Relaxed surfaces of Cu2CdGe5S12 (I-4)

Miller indices refer to the conventional cell with roughly a = 5.3 Å, c = 30.6 Å. A slab's termination, or an adsorbate's site, needn't be the most stable one. Unless it was free, the lattice is the bulk crystal's, which may come from another functional.

A (103) slab (3 Cd, 6 Cu, 15 Ge and 36 S atoms), relaxed in r2SCAN with the first 25 atoms held:
60
Lattice="5.2993 0 0 -2.6496 17.4254 0 0 0 28.936" pbc="T T F"
Cu 2.65 11.274 11.675
Cu 2.65 0.108 11.906
S 1.327 9.478 12.314
S 3.964 4.012 12.411
S -1.264 15.735 12.597
S -1.214 11.841 13.386
S 1.319 6.16 13.531
S 4.038 0.667 13.679
Ge 2.65 4.482 14.148
Ge 0 10.157 14.08
Ge 2.65 16.233 14.217
S 3.972 8.328 14.559
S 1.336 2.797 14.78
S 1.264 14.627 14.758
Ge 0 6.652 15.261
Cd 2.65 12.591 15.327
Ge 2.65 1.104 15.394
S 3.981 4.961 15.87
S 1.214 10.577 15.852
S -1.388 16.882 16.04
Cu 2.65 8.857 16.391
Cu 0 15.116 16.622
S 1.327 7.061 17.03
S 3.964 1.594 17.127
S -1.264 13.317 17.313
S 3.884 6.567 7.515
S 0.882 0.771 7.553
Cu 2.541 2.013 7.968
S -1.042 14.22 8.708
S 1.344 8.651 8.794
S 4.038 3.176 8.957
Ge 2.774 6.913 9.228
Ge -0.017 1.284 9.441
S -1.287 10.778 9.835
Ge -0.216 12.714 9.917
S 1.336 5.31 10.035
S 1.202 17.113 10.028
Ge 0.031 8.984 10.512
Cd 2.696 15.191 10.459
Ge 2.601 3.629 10.662
S 3.897 7.46 11.155
S 1.261 1.901 11.287
S 1.381 13.089 11.277
S -1.162 9.456 18.036
S 1.228 3.704 18.221
S 1.464 15.681 18.277
Ge -0.094 7.662 18.767
Ge 2.682 2.177 18.863
Ge 2.711 13.816 18.978
S 3.939 5.862 19.241
Cd 2.269 10.161 19.473
S 1.407 0.464 19.627
S 1.401 12.386 19.915
Ge -0.011 16.11 19.879
Ge 0.083 4.246 20.108
S 1.113 8.213 20.527
S 3.977 2.559 20.609
Cu 2.278 6.283 20.619
S -1.338 14.59 20.718
S 1.193 4.762 21.833

A (103) slab (3 Cd, 6 Cu, 15 Ge and 36 S atoms), relaxed in r2SCAN with the first 25 atoms held:
60
Lattice="5.2993 0 0 -2.6496 17.4254 0 0 0 28.936" pbc="T T F"
Cu 2.65 11.274 11.675
Cu 2.65 0.108 11.906
S 1.327 9.478 12.314
S 3.964 4.012 12.411
S -1.264 15.735 12.597
S -1.214 11.841 13.386
S 1.319 6.16 13.531
S 4.038 0.667 13.679
Ge 2.65 4.482 14.148
Ge 0 10.157 14.08
Ge 2.65 16.233 14.217
S 3.972 8.328 14.559
S 1.336 2.797 14.78
S 1.264 14.627 14.758
Ge 0 6.652 15.261
Cd 2.65 12.591 15.327
Ge 2.65 1.104 15.394
S 3.981 4.961 15.87
S 1.214 10.577 15.852
S -1.388 16.882 16.04
Cu 2.65 8.857 16.391
Cu 0 15.116 16.622
S 1.327 7.061 17.03
S 3.964 1.594 17.127
S -1.264 13.317 17.313
S 0.88 0.781 7.547
S 3.86 6.528 7.513
Cu 2.538 2.02 7.964
S -1.05 14.219 8.711
S 1.341 8.652 8.791
S 4.035 3.182 8.956
Ge 2.76 6.912 9.235
Ge -0.019 1.287 9.439
S -1.285 10.778 9.833
Ge -0.216 12.717 9.918
S 1.331 5.31 10.042
S 1.199 17.117 10.021
Ge 0.032 8.991 10.515
Cd 2.695 15.196 10.471
Ge 2.601 3.63 10.668
S 3.899 7.458 11.148
S 1.26 1.9 11.283
S 1.381 13.089 11.276
S -1.161 9.456 18.035
S 1.23 3.7 18.218
S 1.437 15.676 18.282
Ge -0.087 7.672 18.765
Ge 2.653 2.131 18.865
Ge 2.712 13.865 18.977
S 3.942 5.869 19.241
Cd 2.288 10.205 19.482
S 1.394 0.422 19.574
S 1.391 12.405 19.888
Ge 0.08 16.136 20.038
Ge 0.062 4.216 20.083
S 1.143 8.216 20.509
S 3.949 2.555 20.611
Cu 2.267 6.26 20.631
S -1.36 14.596 20.728
S 1.174 4.753 21.818

A (100) slab (4 Cd, 8 Cu, 20 Ge and 48 S atoms), relaxed in r2SCAN with the first 28 atoms held:
80
Lattice="5.2993 0 0 0 31.0136 0 0 0 24.9827" pbc="T T F"
Cd 0 0 11.167
Cu 2.65 2.837 11.167
Ge 2.65 7.753 11.167
Ge 0 10.192 11.167
Cu 2.65 12.669 11.167
Ge 2.65 18.241 11.167
Ge 0 20.822 11.167
Ge 2.65 28.279 11.167
S 4.085 13.954 12.431
S 1.264 17.059 12.381
S 1.323 26.87 12.428
S 4.038 4.144 12.489
S 1.336 6.542 12.498
S 3.981 8.965 12.481
S 3.911 19.651 12.493
S 1.314 22.049 12.485
S 3.968 24.471 12.502
S 1.386 1.552 12.602
S 1.327 11.363 12.555
S 3.864 29.461 12.552
Ge 0 2.734 13.816
Ge 2.65 5.315 13.816
Ge 0 12.772 13.816
Cd 2.65 15.507 13.816
Cu 0 18.344 13.816
Ge 0 23.26 13.816
Ge 2.65 25.699 13.816
Cu 0 28.176 13.816
S 1.206 12.808 7.009
S 1.313 6.398 7.082
S 3.892 3.957 7.227
S 4.176 24.673 7.23
S 0.821 0.96 7.303
S 4.802 30.453 7.282
Ge 2.437 26.097 8.16
Cd 2.906 14.132 8.296
Ge 2.482 5.286 8.411
Ge 5.095 2.64 8.562
Ge 5.287 13.231 8.763
Cu 4.978 28.877 8.834
Ge 5.142 23.771 8.907
Cu 5.264 18.214 9.452
S 3.544 17.019 9.577
S 4.093 21.986 9.606
S 3.758 1.454 9.839
S 1.195 3.97 9.824
S 3.861 6.466 9.83
S 4.075 11.407 9.768
S 1.436 19.705 9.831
S 1.64 24.449 9.782
S 3.976 27.069 9.752
S 1.58 29.59 9.754
S 1.316 8.975 9.858
S 1.287 14.259 10.246
S 1.362 29.766 14.737
S 4.191 16.96 15.144
S 1.333 24.482 15.125
S 1.214 4.198 15.152
S 1.01 8.942 15.201
S 3.973 11.562 15.231
S 1.07 14.083 15.229
S 1.455 19.477 15.159
S 4.088 21.972 15.152
S 3.874 26.914 15.215
S 4.405 1.512 15.406
S 3.856 6.48 15.377
Cu 2.684 2.707 15.53
Ge 2.807 8.264 16.076
Cu 2.97 13.37 16.149
Ge 2.662 28.738 16.22
Ge 2.854 18.147 16.42
Ge 0.167 20.793 16.571
Cd 5.043 29.639 16.687
Ge 0.213 10.59 16.823
S 3.147 14.947 17.7
S 1.829 16.467 17.68
S 3.773 9.166 17.753
S 4.057 19.464 17.756
S 1.337 21.905 17.9
S 1.443 28.315 17.974

A (103) slab (6 Cd, 12 Cu, 30 Ge and 72 S atoms), relaxed in r2SCAN with the first 46 atoms held:
120
Lattice="10.5985 0 0 -2.6496 17.4254 0 0 0 28.5274" pbc="T T F"
S 1.327 11.896 11.623
S 6.626 11.896 11.623
S 3.964 6.429 11.72
S 9.263 6.429 11.72
S 1.386 0.727 11.906
S 6.685 0.727 11.906
S -1.214 14.259 12.695
S 4.085 14.259 12.695
S 1.319 8.577 12.84
S 6.618 8.577 12.84
S 4.038 3.084 12.988
S 9.337 3.084 12.988
Ge 0 12.575 13.389
Ge 5.299 12.575 13.389
Ge 0 1.225 13.525
Ge 5.299 1.225 13.525
Ge 2.65 6.9 13.457
Ge 7.949 6.9 13.457
S -1.327 10.745 13.868
S 3.972 10.745 13.868
S 1.336 5.215 14.089
S 6.635 5.215 14.089
S 1.264 17.044 14.067
S 6.563 17.044 14.067
Ge 0 9.07 14.569
Ge 5.299 9.07 14.569
Cd 2.65 15.008 14.636
Cd 7.949 15.008 14.636
Ge 2.65 3.521 14.703
Ge 7.949 3.521 14.703
S 3.981 7.378 15.179
S 9.28 7.378 15.179
S 1.214 12.995 15.161
S 6.513 12.995 15.161
S 1.261 1.874 15.349
S 6.561 1.874 15.349
Cu 2.65 11.274 15.699
Cu 7.949 11.274 15.699
Cu 2.65 0.108 15.93
Cu 7.949 0.108 15.93
S 1.327 9.478 16.339
S 6.626 9.478 16.339
S 3.964 4.012 16.436
S 9.263 4.012 16.436
S -1.264 15.735 16.622
S 4.035 15.735 16.622
S 6.393 3.262 7.056
S -1.1 16.616 8.034
S 1.29 11.034 8.074
S 6.604 11.036 8.068
S 4.359 16.721 8.081
S 3.884 5.535 8.225
S 9.257 5.528 8.357
Ge 2.872 9.295 8.379
Ge 8.192 9.297 8.376
Ge 5.22 3.756 8.713
S 4.022 13.211 9.142
S -1.289 13.185 9.15
Ge -0.217 15.111 9.217
S 9.124 2.047 9.292
S 3.805 2.121 9.313
S 6.642 7.781 9.336
Ge 5.098 15.134 9.251
Ge -0.399 3.892 9.403
S 1.348 7.781 9.386
Cd 5.325 0.226 9.764
Ge 0.042 11.379 9.825
Ge 5.35 11.392 9.813
Cd 0.042 0.096 9.866
Ge 2.642 6.121 9.931
Ge 7.804 6.086 10.025
S -1.413 9.885 10.44
S 3.888 9.903 10.428
S 1.419 15.48 10.522
S 6.495 4.35 10.623
S 6.683 15.45 10.64
S 1.335 4.278 10.67
Cu 2.675 13.636 11.005
Cu 7.984 13.618 11.009
Cu 2.68 2.491 11.243
Cu 7.873 2.598 11.203
S -1.246 11.797 17.418
S 4.153 11.884 17.351
S 6.551 6.045 17.545
S 1.26 6.066 17.555
S 9.332 0.615 17.671
S 3.992 0.712 17.677
Ge -0.1 10.062 18.06
Ge 5.289 10.139 18.1
Ge 2.646 4.446 18.216
Ge 7.96 4.456 18.224
Ge 7.969 16.256 18.237
Ge 2.669 16.411 18.216
S 3.999 8.316 18.549
S 9.246 8.247 18.562
S 6.789 14.412 18.622
Cd 2.301 12.478 18.841
S 1.329 14.718 18.787
S 6.743 2.749 18.95
S 1.378 2.754 18.883
Ge 0.058 6.575 19.385
Ge 5.354 6.575 19.373
Ge 8.168 1.132 19.583
Ge 2.798 1.168 19.615
Cd 8.238 12.515 19.615
Cu 5.306 15.439 19.71
S 3.953 4.94 19.946
Cu 2.3 8.608 19.938
S 1.128 10.553 19.861
S 6.497 10.61 19.875
S 9.265 4.934 19.956
Cu 7.563 8.623 19.979
S -1.37 16.838 20.064
S 3.861 16.951 20.086
Cu -0.292 14.887 20.276
S 6.491 7.101 21.119
S 1.165 7.172 21.127
S 9.439 1.179 21.242
S 3.91 1.359 21.351
S -0.792 13.164 21.375

A (105) slab (3 Cd, 6 Cu, 15 Ge and 36 S atoms), relaxed in r2SCAN with the first 20 atoms held:
60
Lattice="5.2993 0 0 -2.6496 20.3955 0 0 0 26.0506" pbc="T T F"
S -1.331 17.738 11.219
Ge 0 15.964 11.431
S -1.314 14.178 11.657
Ge 0 12.389 11.862
S 3.911 10.636 12.11
Cu 0 8.784 12.267
S 4.085 2.904 12.391
S 4.035 6.874 12.524
Ge 0 1.105 12.677
S 1.323 19.61 12.72
Ge 2.65 17.818 13.015
S 1.331 16.031 13.217
S 1.314 12.465 13.662
S 1.388 8.918 14.122
Ge 2.65 6.985 14.215
S 1.264 5.297 14.37
S 1.214 1.104 14.498
Cd 2.65 3.184 14.453
Cu 0 19.701 14.625
S -1.323 17.806 14.832
Ge 0.361 19.512 6.998
S 1.314 0.792 7.163
S -1.185 17.647 7.324
S -1.002 13.99 7.387
Ge -0.312 15.854 8.052
S 4.27 6.263 8.415
S 3.792 10.409 8.357
Cu -0.38 12.266 8.611
S 4.036 2.638 8.711
Ge 0.076 0.726 8.949
Ge -0.205 4.505 9.223
S 1.263 19.525 9.18
S 1.27 15.972 9.602
S 1.365 12.401 10.08
Ge 2.633 10.454 10.162
S 1.204 8.777 10.317
Cd 2.694 6.778 10.355
Cu 2.685 2.652 10.603
S 1.407 4.538 10.612
S 1.35 0.816 10.836
S -1.397 14.187 15.214
Ge -0.005 12.46 15.495
S -1.268 10.661 15.762
Ge 0.125 8.908 16.032
S 3.928 7.151 16.124
Cu 0.054 5.335 16.34
S 1.484 19.905 16.367
S 4.04 3.315 16.591
S 1.301 16.127 16.697
Ge 2.558 17.998 16.655
Ge 2.701 14.276 17.11
S 1.296 12.557 17.3
S 1.322 8.811 17.756
Ge 2.325 3.648 17.892
Cd -0.362 20.339 17.956
Cu -0.389 16.181 18.135
S 1.394 5.524 18.17
S -1.484 18.134 18.462
S -1.477 14.459 18.932
S 1.531 1.993 19.005

A (107) slab (4 Cd, 8 Cu, 20 Ge and 48 S atoms), relaxed in r2SCAN with the first 31 atoms held:
80
Lattice="5.2993 0 0 -2.6496 24.1758 0 0 0 27.8776" pbc="T T F"
S -1.264 11.874 11.68
Cu 0 13.799 11.745
S -1.388 15.652 11.899
Ge 0 17.421 11.946
S -1.314 19.22 12.042
Ge 0 21.018 12.117
S -1.331 22.803 12.204
S 1.327 2.158 12.378
Cu 2.65 4.061 12.49
S 1.214 5.855 12.665
Cd 2.65 7.914 12.967
S 1.264 10.011 13.237
Ge 2.65 11.7 13.365
S 1.388 13.622 13.596
S 1.314 17.197 13.733
S 1.331 20.787 13.89
S 3.972 0.222 13.996
Ge 2.65 22.582 13.988
Ge 0 2.094 14.268
S 4.085 3.915 14.286
S 4.035 7.808 15.079
Cu 0 9.734 15.144
S 3.911 11.586 15.298
Ge 0 13.355 15.345
S -1.314 15.154 15.441
Ge 0 16.952 15.516
S -1.331 18.737 15.603
S -1.323 22.268 15.777
Cu 0 24.171 15.889
S 1.214 1.789 16.064
Cd 2.65 3.848 16.366
S 4.071 8.427 7.061
S -0.903 11.999 7.636
Ge 4.391 6.205 7.811
S -0.966 19.689 7.755
Ge -0.158 10.083 8.055
S -1.54 16.039 8.132
Ge 2.974 1.001 8.348
S -1.227 23.293 8.391
S 1.244 2.598 8.731
Cu -0.355 17.803 8.713
Ge -0.316 21.411 8.752
S 1.169 6.211 8.89
Cu 2.747 7.894 8.996
S 1.495 9.813 9.373
Cd 2.676 12.141 9.531
S 1.204 14.102 9.829
Ge 2.642 15.784 9.93
S 1.366 17.705 10.196
S 1.265 21.297 10.311
S 3.851 0.726 10.523
Ge 0.007 2.345 10.507
S 3.981 4.272 10.587
Ge 0.034 6.063 10.868
S 4.097 7.906 10.866
S 1.257 5.93 16.595
Ge 2.671 7.615 16.74
S 1.418 9.49 17.07
S 1.284 12.988 17.12
S 1.324 16.738 17.3
S 1.283 20.371 17.354
Ge 2.714 18.505 17.473
Ge 2.537 22.219 17.628
S 1.431 24.148 17.681
Cu 0.082 5.451 18.513
S 3.898 3.726 18.597
S 3.936 7.322 18.625
Cu -0.399 20.255 18.789
Ge 0.229 8.893 18.88
Ge 0.189 12.667 19.034
Cd 2.081 0.296 19.187
S -1.51 18.401 19.308
S -1.5 22.129 19.434
Ge 1.9 4.037 19.505
S 3.618 14.027 19.492
S -0.773 10.701 19.649
S 2.085 13.02 20.413
S 1.262 2.241 20.523
S 1.381 7.896 20.62
S 0.836 5.921 20.701
